Relaxed structures from a DFT study of an adlayer of atomic O on Al/Ni-terminated NiAl(110)

They can include metastable forms and reference structures, such as a clean host or a free molecule. Learned potentials proposed many of the starting structures, and made any amorphous part.

A slab (Al32Ni32O), relaxed in rev-vdW-DF2 with the first 32 atoms held:
65
Lattice="9.9787 0 0 -3.3262 9.408 0 0 0 22.5" pbc="T T F"
Ni 0 0 6
Al 2.495 0 6
Ni 4.989 0 6
Al 7.484 0 6
Al -0.832 2.352 6
Ni 1.663 2.352 6
Al 4.158 2.352 6
Ni 6.652 2.352 6
Ni -1.663 4.704 6
Al 0.832 4.704 6
Ni 3.326 4.704 6
Al 5.821 4.704 6
Al -2.495 7.056 6
Ni 0 7.056 6
Al 2.495 7.056 6
Ni 4.989 7.056 6
Al 0.832 1.176 8.037
Ni 3.326 1.176 8.037
Al 5.821 1.176 8.037
Ni 8.316 1.176 8.037
Ni 0 3.528 8.037
Al 2.495 3.528 8.037
Ni 4.989 3.528 8.037
Al 7.484 3.528 8.037
Al -0.832 5.88 8.037
Ni 1.663 5.88 8.037
Al 4.158 5.88 8.037
Ni 6.653 5.88 8.037
Ni -1.663 8.232 8.037
Al 0.832 8.232 8.037
Ni 3.326 8.232 8.037
Al 5.821 8.232 8.037
Al 2.495 0.005 10.047
Ni 1.674 2.344 10.016
Al 4.153 2.349 10.046
Ni 6.64 2.348 10.018
Ni -0.001 7.068 10.018
Al 2.498 7.057 10.039
Ni 4.987 7.056 10.036
Ni 1.68 9.395 10.019
Al 4.158 9.404 10.039
Ni 0.002 0.04 10.061
Al -0.832 2.364 10.071
Ni -1.655 4.698 10.073
Al 0.82 4.7 10.071
Ni 3.288 4.687 10.063
Al 5.807 4.706 10.055
Al 7.477 7.067 10.054
Ni 3.393 1.128 11.93
Ni 8.277 1.151 11.951
Ni 4.956 3.529 11.979
Ni -0.146 3.63 12.027
Ni 1.671 5.926 11.952
Ni 6.616 5.903 11.979
Ni 3.32 8.235 11.973
Ni -1.677 8.261 11.98
Al 7.41 3.536 12.15
Al 5.821 1.179 12.167
Al -0.864 5.947 12.15
Al 4.139 5.888 12.18
Al 0.828 8.232 12.168
Al 5.806 8.247 12.18
Al 0.837 1.166 12.251
Al 2.506 3.527 12.252
O 1.185 2.691 13.166

A slab (Al32Ni32O), relaxed in rev-vdW-DF2 with the first 32 atoms held:
65
Lattice="9.9787 0 0 -3.3262 9.408 0 0 0 22.5" pbc="T T F"
Ni 0 0 6
Al 2.495 0 6
Ni 4.989 0 6
Al 7.484 0 6
Al -0.832 2.352 6
Ni 1.663 2.352 6
Al 4.158 2.352 6
Ni 6.652 2.352 6
Ni -1.663 4.704 6
Al 0.832 4.704 6
Ni 3.326 4.704 6
Al 5.821 4.704 6
Al -2.495 7.056 6
Ni 0 7.056 6
Al 2.495 7.056 6
Ni 4.989 7.056 6
Al 0.832 1.176 8.037
Ni 3.326 1.176 8.037
Al 5.821 1.176 8.037
Ni 8.316 1.176 8.037
Ni 0 3.528 8.037
Al 2.495 3.528 8.037
Ni 4.989 3.528 8.037
Al 7.484 3.528 8.037
Al -0.832 5.88 8.037
Ni 1.663 5.88 8.037
Al 4.158 5.88 8.037
Ni 6.653 5.88 8.037
Ni -1.663 8.232 8.037
Al 0.832 8.232 8.037
Ni 3.326 8.232 8.037
Al 5.821 8.232 8.037
Al 7.512 0.04 10.008
Ni 1.68 2.32 10.022
Al -0.832 2.352 10.032
Ni 6.636 2.384 10.022
Al 0.803 4.664 10.008
Al 5.8 4.719 10.039
Ni 8.28 4.709 10.022
Ni -3.29 9.403 10.022
Al -0.811 9.393 10.039
Al 4.158 2.352 10.085
Ni 3.313 4.734 10.091
Al -2.495 7.056 10.085
Ni 0.033 7.054 10.091
Al 2.495 7.056 10.051
Ni 4.956 7.058 10.091
Ni 1.676 9.378 10.091
Ni 3.361 1.073 12.006
Ni 8.352 1.228 11.972
Ni -0.037 3.476 11.972
Ni 4.955 3.631 12.006
Ni 1.437 5.561 12.025
Ni 6.544 5.878 12.006
Ni -1.554 8.234 12.006
Ni 3.552 8.551 12.024
Al 0.856 1.158 12.18
Al 5.821 1.296 12.179
Al 2.495 3.408 12.179
Al 7.459 3.546 12.18
Al -0.944 5.84 12.179
Al 4.003 5.99 12.226
Al 0.987 8.122 12.225
Al 5.934 8.272 12.179
O 2.494 7.056 12.854

A slab (Al32Ni32O4), relaxed in rev-vdW-DF2 with the first 32 atoms held:
68
Lattice="9.9787 0 0 -3.3262 9.408 0 0 0 22.5" pbc="T T F"
Ni 0 0 6
Al 2.495 0 6
Ni 4.989 0 6
Al 7.484 0 6
Al -0.832 2.352 6
Ni 1.663 2.352 6
Al 4.158 2.352 6
Ni 6.652 2.352 6
Ni -1.663 4.704 6
Al 0.832 4.704 6
Ni 3.326 4.704 6
Al 5.821 4.704 6
Al -2.495 7.056 6
Ni 0 7.056 6
Al 2.495 7.056 6
Ni 4.989 7.056 6
Al 0.832 1.176 8.037
Ni 3.326 1.176 8.037
Al 5.821 1.176 8.037
Ni 8.316 1.176 8.037
Ni 0 3.528 8.037
Al 2.495 3.528 8.037
Ni 4.989 3.528 8.037
Al 7.484 3.528 8.037
Al -0.832 5.88 8.037
Ni 1.663 5.88 8.037
Al 4.158 5.88 8.037
Ni 6.653 5.88 8.037
Ni -1.663 8.232 8.037
Al 0.832 8.232 8.037
Ni 3.326 8.232 8.037
Al 5.821 8.232 8.037
Al 2.479 0.012 10.02
Ni 6.666 2.342 10.043
Al 4.141 2.363 10.02
Ni -1.649 4.694 10.043
Al 5.804 4.715 10.02
Ni 0.014 7.046 10.043
Al 7.468 7.068 10.02
Ni 1.677 9.398 10.043
Ni 9.968 0.008 10.075
Al -0.827 2.349 10.055
Ni 1.653 2.359 10.074
Al 0.836 4.701 10.055
Ni 3.316 4.711 10.076
Al 2.499 7.053 10.055
Ni 4.979 7.063 10.074
Al 4.162 9.405 10.055
Ni 3.342 1.165 11.907
Ni 5.003 3.516 11.907
Ni 6.668 5.869 11.907
Ni -1.647 8.223 11.906
Ni 8.15 1.294 11.965
Ni -0.166 3.645 11.966
Ni 1.497 5.997 11.966
Ni 3.161 8.349 11.965
Al 5.743 1.231 12.156
Al 7.406 3.583 12.156
Al -0.91 5.936 12.156
Al 0.754 8.287 12.156
Al 0.887 1.136 12.475
Al 2.552 3.489 12.475
Al 4.213 5.84 12.472
Al 5.877 8.194 12.472
O 9.39 0.416 13.179
O 1.075 2.768 13.177
O 2.739 5.12 13.178
O 4.403 7.471 13.176

A slab (Al32Ni32O4), relaxed in rev-vdW-DF2 with the first 32 atoms held:
68
Lattice="9.9787 0 0 -3.3262 9.408 0 0 0 22.5" pbc="T T F"
Ni 0 0 6
Al 2.495 0 6
Ni 4.989 0 6
Al 7.484 0 6
Al -0.832 2.352 6
Ni 1.663 2.352 6
Al 4.158 2.352 6
Ni 6.652 2.352 6
Ni -1.663 4.704 6
Al 0.832 4.704 6
Ni 3.326 4.704 6
Al 5.821 4.704 6
Al -2.495 7.056 6
Ni 0 7.056 6
Al 2.495 7.056 6
Ni 4.989 7.056 6
Al 0.832 1.176 8.037
Ni 3.326 1.176 8.037
Al 5.821 1.176 8.037
Ni 8.316 1.176 8.037
Ni 0 3.528 8.037
Al 2.495 3.528 8.037
Ni 4.989 3.528 8.037
Al 7.484 3.528 8.037
Al -0.832 5.88 8.037
Ni 1.663 5.88 8.037
Al 4.158 5.88 8.037
Ni 6.653 5.88 8.037
Ni -1.663 8.232 8.037
Al 0.832 8.232 8.037
Ni 3.326 8.232 8.037
Al 5.821 8.232 8.037
Ni 4.952 0.008 10.04
Al 7.482 0.002 10.014
Ni 6.628 2.314 10.044
Al 4.137 2.353 10.026
Al 9.126 2.354 10.037
Al 5.818 4.705 10.027
Al 2.49 7.056 10.012
Al 2.485 0.021 10.06
Ni 1.663 2.388 10.1
Al 0.821 4.724 10.054
Ni 3.355 4.717 10.052
Ni 8.291 4.745 10.098
Ni 4.964 7.037 10.056
Ni 0.038 7.09 10.088
Al 7.48 7.063 10.051
Ni 6.646 9.376 10.094
Ni 3.281 8.255 11.839
Ni 5.032 3.485 11.871
Ni 1.642 5.977 11.938
Ni 8.247 1.173 11.973
Ni 3.185 1.341 11.986
Ni -0.066 3.541 11.956
Ni 6.723 5.784 11.954
Ni -1.824 8.357 11.953
Al 0.73 1.244 12.188
Al 7.466 3.494 12.193
Al 5.812 1.179 12.293
Al 2.437 3.582 12.263
Al -0.831 5.887 12.26
Al 5.724 8.284 12.294
Al 4.185 5.907 12.388
Al 0.818 8.257 12.474
O 4.442 0.451 13.219
O 2.873 5.034 13.226
O 5.526 6.753 13.227
O -0.61 7.423 13.189

A slab (Al32Ni32O6), relaxed in rev-vdW-DF2 with the first 32 atoms held:
70
Lattice="9.9787 0 0 -3.3262 9.408 0 0 0 22.5" pbc="T T F"
Ni 0 0 6
Al 2.495 0 6
Ni 4.989 0 6
Al 7.484 0 6
Al -0.832 2.352 6
Ni 1.663 2.352 6
Al 4.158 2.352 6
Ni 6.652 2.352 6
Ni -1.663 4.704 6
Al 0.832 4.704 6
Ni 3.326 4.704 6
Al 5.821 4.704 6
Al -2.495 7.056 6
Ni 0 7.056 6
Al 2.495 7.056 6
Ni 4.989 7.056 6
Al 0.832 1.176 8.037
Ni 3.326 1.176 8.037
Al 5.821 1.176 8.037
Ni 8.316 1.176 8.037
Ni 0 3.528 8.037
Al 2.495 3.528 8.037
Ni 4.989 3.528 8.037
Al 7.484 3.528 8.037
Al -0.832 5.88 8.037
Ni 1.663 5.88 8.037
Al 4.158 5.88 8.037
Ni 6.653 5.88 8.037
Ni -1.663 8.232 8.037
Al 0.832 8.232 8.037
Ni 3.326 8.232 8.037
Al 5.821 8.232 8.037
Al 4.124 2.31 9.938
Al 2.474 0.017 10.01
Al -0.839 2.371 10.034
Al 2.523 7.041 10.023
Al -2.483 7.111 9.972
Ni 0.054 7.061 10.037
Ni 1.643 2.373 10.075
Ni 6.654 2.36 10.091
Al 0.811 4.703 10.073
Ni 3.308 4.719 10.102
Al 5.78 4.714 10.073
Ni 8.253 4.672 10.141
Ni 4.985 7.031 10.107
Ni 1.707 9.387 10.071
Al 4.163 9.398 10.059
Ni 9.94 0.054 10.151
Ni 3.314 1.162 11.914
Ni 8.265 1.242 11.914
Ni 4.717 3.264 11.851
Ni 6.89 6.154 11.932
Ni -1.608 8.258 11.912
Ni -0.283 3.664 11.983
Ni 1.575 6.019 11.954
Ni 3.178 8.281 11.954
Al -0.788 5.98 12.184
Al 0.779 8.299 12.184
Al 5.754 1.157 12.329
Al 7.207 3.673 12.404
Al 0.894 1.146 12.524
Al 2.429 3.517 12.481
Al 5.879 8.244 12.513
Al 4.316 5.749 12.619
O 5.775 4.723 12.952
O 6.986 2.106 13.232
O 0.973 2.8 13.194
O 2.77 5.109 13.207
O 4.445 7.424 13.18
O 9.462 0.398 13.286

A slab (Al32Ni32O6), relaxed in rev-vdW-DF2 with the first 32 atoms held:
70
Lattice="9.9787 0 0 -3.3262 9.408 0 0 0 22.5" pbc="T T F"
Ni 0 0 6
Al 2.495 0 6
Ni 4.989 0 6
Al 7.484 0 6
Al -0.832 2.352 6
Ni 1.663 2.352 6
Al 4.158 2.352 6
Ni 6.652 2.352 6
Ni -1.663 4.704 6
Al 0.832 4.704 6
Ni 3.326 4.704 6
Al 5.821 4.704 6
Al -2.495 7.056 6
Ni 0 7.056 6
Al 2.495 7.056 6
Ni 4.989 7.056 6
Al 0.832 1.176 8.037
Ni 3.326 1.176 8.037
Al 5.821 1.176 8.037
Ni 8.316 1.176 8.037
Ni 0 3.528 8.037
Al 2.495 3.528 8.037
Ni 4.989 3.528 8.037
Al 7.484 3.528 8.037
Al -0.832 5.88 8.037
Ni 1.663 5.88 8.037
Al 4.158 5.88 8.037
Ni 6.653 5.88 8.037
Ni -1.663 8.232 8.037
Al 0.832 8.232 8.037
Ni 3.326 8.232 8.037
Al 5.821 8.232 8.037
Al 2.469 0.025 10.021
Al 7.472 0.008 10.02
Al 4.135 2.368 10.039
Al 9.133 2.371 10.041
Al 5.788 4.72 10.021
Al 2.472 7.062 10.041
Al 7.453 7.078 9.99
Ni 4.996 0.025 10.07
Ni 9.955 0.018 10.069
Ni 6.631 2.338 10.071
Ni 1.647 2.369 10.109
Al 0.807 4.721 10.054
Ni 3.305 4.713 10.109
Ni 8.285 4.705 10.069
Ni -0.011 7.084 10.069
Ni 4.965 7.073 10.07
Ni 8.168 1.25 11.884
Ni 3.175 1.258 11.913
Ni 4.862 3.643 11.913
Ni 6.638 5.935 11.875
Ni -1.72 8.227 11.875
Ni 3.208 8.347 11.884
Ni -0.239 3.685 11.963
Ni 1.435 6.053 11.963
Al -0.967 5.976 12.213
Al 7.368 3.616 12.262
Al 0.71 8.312 12.262
Al 2.398 3.596 12.433
Al 0.781 1.216 12.451
Al 5.748 1.228 12.467
Al 4.104 5.915 12.451
Al 5.852 8.21 12.521
O 4.365 0.384 13.232
O 9.349 0.435 13.204
O 0.991 2.818 13.211
O 6.082 2.813 13.232
O 2.662 5.182 13.211
O 4.369 7.505 13.204

A slab (Al32Ni32O6), relaxed in rev-vdW-DF2 with the first 32 atoms held:
70
Lattice="9.9787 0 0 -3.3262 9.408 0 0 0 22.5" pbc="T T F"
Ni 0 0 6
Al 2.495 0 6
Ni 4.989 0 6
Al 7.484 0 6
Al -0.832 2.352 6
Ni 1.663 2.352 6
Al 4.158 2.352 6
Ni 6.652 2.352 6
Ni -1.663 4.704 6
Al 0.832 4.704 6
Ni 3.326 4.704 6
Al 5.821 4.704 6
Al -2.495 7.056 6
Ni 0 7.056 6
Al 2.495 7.056 6
Ni 4.989 7.056 6
Al 0.832 1.176 8.037
Ni 3.326 1.176 8.037
Al 5.821 1.176 8.037
Ni 8.316 1.176 8.037
Ni 0 3.528 8.037
Al 2.495 3.528 8.037
Ni 4.989 3.528 8.037
Al 7.484 3.528 8.037
Al -0.832 5.88 8.037
Ni 1.663 5.88 8.037
Al 4.158 5.88 8.037
Ni 6.653 5.88 8.037
Ni -1.663 8.232 8.037
Al 0.832 8.232 8.037
Ni 3.326 8.232 8.037
Al 5.821 8.232 8.037
Al -0.817 2.343 9.999
Al 4.162 2.341 10.038
Al 0.86 4.672 10.012
Al 5.836 4.71 10.047
Al 2.53 7.035 10.035
Al -2.473 7.052 10.043
Al -0.828 9.388 10.024
Al 4.165 9.404 10.025
Ni 4.99 0.016 10.076
Ni 1.661 2.329 10.072
Ni 6.64 2.339 10.084
Ni 3.373 4.665 10.127
Ni 8.308 4.697 10.065
Ni 0.027 7.058 10.066
Ni 5.005 7.074 10.108
Ni -3.295 9.382 10.066
Ni 3.409 1.079 11.874
Ni 8.41 1.154 11.85
Ni -0.018 3.502 11.91
Ni 5.062 3.472 11.915
Ni 1.637 5.848 11.882
Ni 6.871 5.76 11.943
Ni 3.445 8.174 11.928
Ni -1.451 8.103 11.958
Al -0.723 5.803 12.208
Al 7.597 3.465 12.303
Al 0.922 8.159 12.268
Al 5.888 1.111 12.393
Al 5.876 8.217 12.446
Al 0.79 1.193 12.53
Al 2.429 3.571 12.509
Al 4.179 5.885 12.456
O 2.27 1.93 13.185
O 3.843 4.339 13.246
O 5.64 6.608 13.189
O -2.674 8.962 13.213
O 2.183 8.992 13.245
O 6.377 2.582 13.261

A slab (Al32Ni32O6), relaxed in rev-vdW-DF2 with the first 32 atoms held:
70
Lattice="9.9787 0 0 -3.3262 9.408 0 0 0 22.5" pbc="T T F"
Ni 0 0 6
Al 2.495 0 6
Ni 4.989 0 6
Al 7.484 0 6
Al -0.832 2.352 6
Ni 1.663 2.352 6
Al 4.158 2.352 6
Ni 6.652 2.352 6
Ni -1.663 4.704 6
Al 0.832 4.704 6
Ni 3.326 4.704 6
Al 5.821 4.704 6
Al -2.495 7.056 6
Ni 0 7.056 6
Al 2.495 7.056 6
Ni 4.989 7.056 6
Al 0.832 1.176 8.037
Ni 3.326 1.176 8.037
Al 5.821 1.176 8.037
Ni 8.316 1.176 8.037
Ni 0 3.528 8.037
Al 2.495 3.528 8.037
Ni 4.989 3.528 8.037
Al 7.484 3.528 8.037
Al -0.832 5.88 8.037
Ni 1.663 5.88 8.037
Al 4.158 5.88 8.037
Ni 6.653 5.88 8.037
Ni -1.663 8.232 8.037
Al 0.832 8.232 8.037
Ni 3.326 8.232 8.037
Al 5.821 8.232 8.037
Al 4.172 2.342 10.031
Al -0.839 2.373 10.01
Ni 1.665 2.358 10.036
Al 0.819 4.685 9.957
Al 5.824 4.706 10.048
Al -2.495 7.061 10.035
Al -0.813 9.393 10.021
Ni 0.072 0.02 10.063
Ni 4.974 0.007 10.125
Al 7.487 0.01 10.068
Ni 6.653 2.369 10.133
Ni 3.332 4.635 10.082
Ni 8.301 4.728 10.069
Ni -0.003 7.041 10.076
Al 2.494 7.049 10.064
Ni 4.975 7.041 10.127
Ni 1.56 5.739 11.83
Ni 3.385 1.125 11.871
Ni 8.471 1.213 11.911
Ni 5.004 3.5 11.922
Ni 0.035 3.576 11.873
Ni 6.551 5.986 11.94
Ni -1.766 8.324 11.937
Ni 3.454 8.131 12.008
Al 4.113 5.856 12.24
Al 5.831 8.285 12.168
Al 0.825 1.234 12.289
Al 5.872 1.097 12.381
Al 0.87 8.167 12.364
Al 7.618 3.47 12.556
Al 2.404 3.587 12.637
Al -0.749 5.832 12.613
O 2.219 1.906 13.216
O 7.717 5.123 13.234
O -0.542 7.497 13.229
O 6.249 2.587 13.255
O 3.823 4.436 13.285
O 2.167 8.998 13.264

A slab (Al32Ni32O10), relaxed in rev-vdW-DF2 with the first 32 atoms held:
74
Lattice="9.9787 0 0 -3.3262 9.408 0 0 0 22.5" pbc="T T F"
Ni 0 0 6
Al 2.495 0 6
Ni 4.989 0 6
Al 7.484 0 6
Al -0.832 2.352 6
Ni 1.663 2.352 6
Al 4.158 2.352 6
Ni 6.652 2.352 6
Ni -1.663 4.704 6
Al 0.832 4.704 6
Ni 3.326 4.704 6
Al 5.821 4.704 6
Al -2.495 7.056 6
Ni 0 7.056 6
Al 2.495 7.056 6
Ni 4.989 7.056 6
Al 0.832 1.176 8.037
Ni 3.326 1.176 8.037
Al 5.821 1.176 8.037
Ni 8.316 1.176 8.037
Ni 0 3.528 8.037
Al 2.495 3.528 8.037
Ni 4.989 3.528 8.037
Al 7.484 3.528 8.037
Al -0.832 5.88 8.037
Ni 1.663 5.88 8.037
Al 4.158 5.88 8.037
Ni 6.653 5.88 8.037
Ni -1.663 8.232 8.037
Al 0.832 8.232 8.037
Ni 3.326 8.232 8.037
Al 5.821 8.232 8.037
Al 2.495 0 10.023
Al 7.485 0 9.972
Al -0.832 2.352 10.023
Al 0.831 4.704 9.972
Al 5.821 4.704 10.023
Al 2.495 7.056 10.024
Ni 4.954 0.014 10.105
Ni 1.688 2.324 10.105
Al 4.158 2.352 10.065
Ni 6.628 2.38 10.105
Ni 3.361 4.69 10.105
Ni 8.28 4.718 10.105
Ni 5.014 7.027 10.105
Al -2.495 7.056 10.065
Ni -0.025 7.084 10.105
Ni -3.291 9.394 10.105
Ni 8.259 1.096 11.816
Ni 0.057 3.608 11.815
Ni 1.606 5.798 11.815
Ni 3.384 8.314 11.815
Ni 3.3 1.139 11.904
Ni 5.016 3.565 11.904
Ni 6.627 5.843 11.903
Ni -1.637 8.269 11.904
Al 5.85 1.154 12.414
Al 2.464 3.548 12.414
Al -0.802 5.858 12.413
Al 5.79 8.253 12.413
Al 0.555 1.37 13.082
Al 7.76 3.332 13.084
Al 3.881 6.074 13.078
Al 1.107 8.036 13.081
O 4.536 0.345 13.289
O 2.139 2.039 13.289
O 6.176 2.662 13.29
O 3.778 4.358 13.289
O 7.863 5.049 13.29
O 5.465 6.744 13.287
O -0.476 7.366 13.288
O -2.875 9.062 13.289
O -0.831 2.353 13.544
O 2.496 7.057 13.541

A slab (Al32Ni32O10), relaxed in rev-vdW-DF2 with the first 32 atoms held:
74
Lattice="9.9787 0 0 -3.3262 9.408 0 0 0 22.5" pbc="T T F"
Ni 0 0 6
Al 2.495 0 6
Ni 4.989 0 6
Al 7.484 0 6
Al -0.832 2.352 6
Ni 1.663 2.352 6
Al 4.158 2.352 6
Ni 6.652 2.352 6
Ni -1.663 4.704 6
Al 0.832 4.704 6
Ni 3.326 4.704 6
Al 5.821 4.704 6
Al -2.495 7.056 6
Ni 0 7.056 6
Al 2.495 7.056 6
Ni 4.989 7.056 6
Al 0.832 1.176 8.037
Ni 3.326 1.176 8.037
Al 5.821 1.176 8.037
Ni 8.316 1.176 8.037
Ni 0 3.528 8.037
Al 2.495 3.528 8.037
Ni 4.989 3.528 8.037
Al 7.484 3.528 8.037
Al -0.832 5.88 8.037
Ni 1.663 5.88 8.037
Al 4.158 5.88 8.037
Ni 6.653 5.88 8.037
Ni -1.663 8.232 8.037
Al 0.832 8.232 8.037
Ni 3.326 8.232 8.037
Al 5.821 8.232 8.037
Al 4.124 2.304 9.93
Al -2.456 7.109 9.931
Al 2.497 0.003 9.983
Al 9.123 2.367 10.048
Al 0.808 4.717 10.049
Al 2.518 7.038 10.047
Al 4.178 9.39 10.049
Ni 9.958 0.055 10.116
Ni 6.669 2.342 10.124
Ni 1.61 2.39 10.094
Ni 3.311 4.716 10.124
Al 5.82 4.702 10.096
Ni 8.297 4.682 10.129
Ni 4.976 7.031 10.129
Ni 0.06 7.055 10.116
Ni 1.718 9.37 10.094
Ni 3.303 1.142 11.849
Ni 4.76 3.202 11.845
Ni 6.846 6.152 11.808
Ni -1.613 8.301 11.835
Ni 8.319 1.163 11.91
Ni -0.11 3.598 11.912
Ni 1.651 5.879 11.909
Ni 3.431 8.151 11.912
Al 0.868 1.13 12.449
Al 0.778 8.249 12.449
Al 5.741 1.15 12.499
Al 2.498 3.444 12.498
Al 7.266 3.659 12.649
Al 4.356 5.717 12.648
O 5.794 4.664 12.928
O 7.086 2.014 13.235
O 1.085 2.708 13.226
O 2.865 4.999 13.235
Al -1.063 6.092 13.23
Al 6.1 8.084 13.23
O 2.193 8.98 13.226
O 9.517 0.387 13.358
O -1.296 4.391 13.389
O 0.52 6.748 13.358
O 4.574 7.297 13.388
O -2.415 7.168 13.612

A slab (Al32Ni32O10), relaxed in rev-vdW-DF2 with the first 32 atoms held:
74
Lattice="9.9787 0 0 -3.3262 9.408 0 0 0 22.5" pbc="T T F"
Ni 0 0 6
Al 2.495 0 6
Ni 4.989 0 6
Al 7.484 0 6
Al -0.832 2.352 6
Ni 1.663 2.352 6
Al 4.158 2.352 6
Ni 6.652 2.352 6
Ni -1.663 4.704 6
Al 0.832 4.704 6
Ni 3.326 4.704 6
Al 5.821 4.704 6
Al -2.495 7.056 6
Ni 0 7.056 6
Al 2.495 7.056 6
Ni 4.989 7.056 6
Al 0.832 1.176 8.037
Ni 3.326 1.176 8.037
Al 5.821 1.176 8.037
Ni 8.316 1.176 8.037
Ni 0 3.528 8.037
Al 2.495 3.528 8.037
Ni 4.989 3.528 8.037
Al 7.484 3.528 8.037
Al -0.832 5.88 8.037
Ni 1.663 5.88 8.037
Al 4.158 5.88 8.037
Ni 6.653 5.88 8.037
Ni -1.663 8.232 8.037
Al 0.832 8.232 8.037
Ni 3.326 8.232 8.037
Al 5.821 8.232 8.037
Al 4.126 2.339 9.985
Al 0.837 4.702 10.041
Al 5.823 4.739 9.984
Al -2.496 7.089 9.994
Al 2.498 7.052 10.041
Al -0.863 9.397 9.993
Al 7.452 0.028 10.056
Ni 9.947 0.022 10.118
Ni 1.596 2.385 10.123
Ni 6.636 2.363 10.087
Al 9.111 2.372 10.056
Ni -1.646 4.719 10.128
Ni 3.326 4.704 10.072
Ni 0.036 7.03 10.117
Ni 4.936 7.109 10.123
Ni 1.655 9.387 10.128
Ni 4.951 3.558 11.741
Ni 3.23 1.152 11.795
Ni 6.641 5.976 11.796
Ni 8.1 1.329 11.917
Ni -0.068 3.601 11.923
Ni 1.657 5.885 11.899
Ni -1.778 8.312 11.899
Ni 3.233 8.271 11.923
Al 0.775 1.212 12.392
Al -0.874 5.942 12.369
Al 0.759 8.251 12.37
Al 5.767 8.273 12.39
Al 2.655 3.366 12.957
Al 4.366 5.782 12.963
Al 5.444 1.342 13.132
Al 7.202 3.829 13.137
O 9.373 0.427 13.171
O -0.59 7.473 13.236
O 1.086 2.702 13.294
O 2.791 5.082 13.313
O 4.466 7.484 13.293
O 3.995 2.303 13.449
O -1.202 4.519 13.372
O 1.989 9.036 13.372
O 6.954 2.139 13.464
O 5.816 4.878 13.457

A slab (Al32Ni32O12), relaxed in rev-vdW-DF2 with the first 32 atoms held:
76
Lattice="9.9787 0 0 -3.3262 9.408 0 0 0 22.5" pbc="T T F"
Ni 0 0 6
Al 2.495 0 6
Ni 4.989 0 6
Al 7.484 0 6
Al -0.832 2.352 6
Ni 1.663 2.352 6
Al 4.158 2.352 6
Ni 6.652 2.352 6
Ni -1.663 4.704 6
Al 0.832 4.704 6
Ni 3.326 4.704 6
Al 5.821 4.704 6
Al -2.495 7.056 6
Ni 0 7.056 6
Al 2.495 7.056 6
Ni 4.989 7.056 6
Al 0.832 1.176 8.037
Ni 3.326 1.176 8.037
Al 5.821 1.176 8.037
Ni 8.316 1.176 8.037
Ni 0 3.528 8.037
Al 2.495 3.528 8.037
Ni 4.989 3.528 8.037
Al 7.484 3.528 8.037
Al -0.832 5.88 8.037
Ni 1.663 5.88 8.037
Al 4.158 5.88 8.037
Ni 6.653 5.88 8.037
Ni -1.663 8.232 8.037
Al 0.832 8.232 8.037
Ni 3.326 8.232 8.037
Al 5.821 8.232 8.037
Al -0.831 2.352 9.872
Al 2.495 7.055 9.873
Al 7.484 0 10.05
Al 0.832 4.704 10.05
Al 2.495 0 10.069
Ni 4.984 0.05 10.133
Ni 6.604 2.341 10.133
Ni 1.715 2.363 10.133
Al 4.159 2.351 10.079
Ni 3.333 4.652 10.133
Al 5.821 4.704 10.069
Ni -1.669 4.753 10.133
Ni -0.049 7.045 10.133
Al -2.494 7.055 10.079
Ni 5.04 7.066 10.133
Ni 6.659 9.356 10.133
Ni 8.47 1.387 11.787
Ni -0.148 3.313 11.787
Ni 1.816 6.092 11.788
Ni 3.177 8.016 11.787
Ni 3.319 1.163 11.943
Ni 4.999 3.539 11.943
Ni 6.645 5.867 11.943
Ni -1.654 8.243 11.943
Al 5.981 1.062 12.55
Al 2.337 3.639 12.551
Al -0.671 5.767 12.552
Al 5.664 8.343 12.551
O 0.833 4.703 12.829
O 4.159 9.407 12.827
O 4.567 0.344 13.336
Al 0.554 1.372 13.3
O 2.131 2.067 13.337
O 6.187 2.635 13.335
Al 7.764 3.33 13.296
O 3.751 4.357 13.336
O 7.894 5.048 13.336
Al 3.88 6.076 13.3
O 5.458 6.771 13.336
O -0.465 7.339 13.337
Al 1.113 8.033 13.301
O -2.902 9.061 13.336
O -0.83 2.352 13.78
O 2.496 7.054 13.783

A slab (Al32Ni32O12), relaxed in rev-vdW-DF2 with the first 32 atoms held:
76
Lattice="9.9787 0 0 -3.3262 9.408 0 0 0 22.5" pbc="T T F"
Ni 0 0 6
Al 2.495 0 6
Ni 4.989 0 6
Al 7.484 0 6
Al -0.832 2.352 6
Ni 1.663 2.352 6
Al 4.158 2.352 6
Ni 6.652 2.352 6
Ni -1.663 4.704 6
Al 0.832 4.704 6
Ni 3.326 4.704 6
Al 5.821 4.704 6
Al -2.495 7.056 6
Ni 0 7.056 6
Al 2.495 7.056 6
Ni 4.989 7.056 6
Al 0.832 1.176 8.037
Ni 3.326 1.176 8.037
Al 5.821 1.176 8.037
Ni 8.316 1.176 8.037
Ni 0 3.528 8.037
Al 2.495 3.528 8.037
Ni 4.989 3.528 8.037
Al 7.484 3.528 8.037
Al -0.832 5.88 8.037
Ni 1.663 5.88 8.037
Al 4.158 5.88 8.037
Ni 6.653 5.88 8.037
Ni -1.663 8.232 8.037
Al 0.832 8.232 8.037
Ni 3.326 8.232 8.037
Al 5.821 8.232 8.037
Al 4.157 2.351 9.872
Al -2.495 7.057 9.872
Al 2.495 -0.001 10.051
Al 7.484 -0.001 10.07
Ni -0.007 0.05 10.134
Ni 1.613 2.341 10.133
Al -0.832 2.351 10.08
Ni 6.702 2.361 10.134
Al 0.832 4.703 10.07
Al 5.821 4.703 10.051
Ni 8.322 4.652 10.133
Ni 3.32 4.754 10.134
Ni 4.939 7.045 10.133
Ni 0.05 7.066 10.134
Al 2.494 7.055 10.08
Ni 1.67 9.357 10.133
Ni 3.477 1.388 11.786
Ni 4.838 3.312 11.787
Ni 6.805 6.093 11.785
Ni -1.813 8.018 11.788
Ni 8.308 1.163 11.944
Ni 0.009 3.539 11.944
Ni 1.655 5.867 11.944
Ni 3.335 8.243 11.944
Al 0.99 1.063 12.549
Al 7.327 3.638 12.545
Al 4.316 5.767 12.545
Al 0.674 8.343 12.549
O 2.495 -0.001 12.825
O 5.821 4.702 12.822
O 9.557 0.345 13.338
Al 5.545 1.37 13.294
O 7.12 2.068 13.337
O 1.195 2.634 13.339
Al 2.77 3.332 13.295
O -1.241 4.356 13.337
O 2.904 5.05 13.338
Al -1.106 6.074 13.293
O 0.468 6.772 13.338
O 4.523 7.337 13.338
Al 6.097 8.036 13.294
O 2.086 9.06 13.338
O 4.158 2.351 13.764
O -2.494 7.055 13.764
